Relaxed structures from a DFT study of Sn on Si's site next to interstitial H in SiO2 (P3221)

They can include metastable forms, forms that only their symmetry keeps from distorting, and reference structures, such as a clean host or a free molecule. Many lattices were held, and may come from another functional. Learned potentials proposed many of the starting structures, and made any amorphous part.

A supercell with the defect (1 H, 96 O, 47 Si and 1 Sn atoms, charge +1), relaxed in r2SCAN:
145
Lattice="-12.2981 4.2602 0 -2.4596 -12.7805 0 7.3788 4.2602 10.8321" pbc="T T T"
Si -8.465 -6.272 0.006
Si -10.962 -2.009 0.004
Si -1.171 -1.928 0.021
O -4.624 -10.285 0.602
O -6.984 -6.037 0.589
O -2.154 -6.021 0.572
O -9.503 -1.782 0.644
O -4.61 -1.744 0.629
O -7.118 2.506 0.654
O -12.062 2.765 0.747
O -11.684 -5.777 0.771
H 0.178 0.391 1.001
O -9.62 1.777 1.077
O -4.629 1.818 1.148
O -2.283 -11.405 1.157
O -9.368 -6.817 1.243
O -4.564 -6.748 1.203
O -11.981 -2.462 1.169
O -7.045 -2.492 1.169
O -2.168 -2.468 1.171
Si -3.758 -10.841 1.826
Si -6.044 -6.529 1.812
Si -1.163 -6.503 1.758
Si -8.502 -2.262 1.819
Si -3.647 -2.283 1.809
Si -6.092 2.021 1.804
Si -11.024 2.05 1.806
Si -10.801 -6.527 1.915
O -11.523 -7.893 2.387
O -6.57 -7.918 2.445
O -1.616 -7.923 2.392
O -4.153 -3.681 2.429
O 0.678 -3.591 2.368
O -6.575 0.622 2.439
O -9.012 -3.652 2.465
O -1.868 0.599 2.458
O -3.421 -9.71 2.886
O -1.144 -5.387 2.933
O -6.038 -5.408 2.979
O -3.628 -1.211 3.027
O -8.447 -1.134 2.979
O 1.419 -1.138 3.002
O -6.028 3.142 2.966
O -10.738 -5.514 3.161
Si -7.533 -8.506 3.608
Si -2.547 -8.522 3.565
Si -5.083 -4.275 3.618
Si -0.194 -4.249 3.572
Si -7.503 0.013 3.615
Si -9.948 4.288 3.613
Si -9.88 -4.251 3.689
Si -2.736 -0.043 3.676
O -3.517 -7.383 4.148
O -8.458 -7.338 4.23
O 1.394 1.176 4.216
O -10.873 -3.127 4.271
O -5.983 -3.114 4.283
O -1.095 -3.106 4.268
O -3.654 1.102 4.331
O -8.422 1.181 4.252
O 0.791 -4.876 4.688
O -1.658 -9.127 4.766
O -4.151 -4.917 4.774
O -6.554 -0.596 4.772
O -1.695 -0.604 4.771
O -4.154 3.636 4.78
O -9.001 3.7 4.771
O -8.91 -4.793 4.862
Si -3.587 -6.309 5.359
Si -8.478 -6.244 5.426
Si 1.327 -6.226 5.391
Si -6.047 -1.977 5.431
Si -1.12 -1.968 5.416
Si -8.493 2.306 5.412
Si 1.314 2.264 5.415
Si -3.651 2.263 5.464
O -6.998 -6.094 6.038
O -2.133 -6.053 6.003
O -9.519 -1.688 6.042
O 0.351 -1.701 6.017
O -2.163 2.47 6.049
O -4.583 -1.748 6.086
O 2.771 2.485 6.062
O -7.04 2.578 6.053
O -4.555 -6.924 6.501
O 0.333 -6.721 6.565
O 2.798 -2.451 6.575
O -7.066 -2.433 6.601
O -2.089 -2.441 6.62
O 0.295 1.741 6.555
O -7.041 6.042 6.578
O -4.617 1.813 6.678
Si -6.001 -6.671 7.16
Si -1.138 -6.518 7.192
Si -3.568 -2.281 7.225
Si -8.538 -2.207 7.216
Si 1.331 -2.209 7.206
Si -1.158 1.979 7.221
Si 3.791 1.998 7.215
Si -6.099 2.064 7.26
O -1.65 -7.901 7.848
O -4.038 -3.729 7.771
O 0.778 -3.597 7.817
O -6.685 0.677 7.847
O -4.131 4.761 7.809
O 3.233 -7.852 7.855
O -1.698 0.596 7.872
O 3.284 0.62 7.883
O -5.869 -5.585 8.346
O -1.091 -5.38 8.343
O 3.785 -5.361 8.409
O 1.38 -1.101 8.383
O -1.068 3.11 8.376
O 3.843 3.127 8.372
O -3.56 -1.217 8.467
O -6.069 3.154 8.458
Si -5.004 -4.36 8.895
Si 2.286 -8.483 9
Si -0.154 -4.23 8.976
Si 4.597 -4.098 8.99
Si 2.295 0.058 9.036
Si -5.045 4.257 9.044
Si -0.147 4.279 9.007
Si -2.6 -0.034 9.058
O -6.081 -3.235 9.36
O 3.649 -2.924 9.549
O 1.328 -7.355 9.638
O -1.094 -3.106 9.648
O 1.347 1.232 9.61
O -1.09 5.449 9.61
O -3.555 1.099 9.698
O -5.867 5.477 9.716
O 0.795 -4.839 10.141
O -4.136 -4.824 10.181
O -1.655 -0.631 10.227
O -4.085 3.632 10.177
O 0.76 3.701 10.217
O 5.675 3.703 10.192
O 3.178 -0.496 10.28
O -6.845 -0.279 10.31
Sn -5.913 -1.882 10.686
Si 1.269 -6.229 10.79
Si 3.723 -1.913 10.826
Si 1.3 2.305 10.822
Si -1.175 6.54 10.799
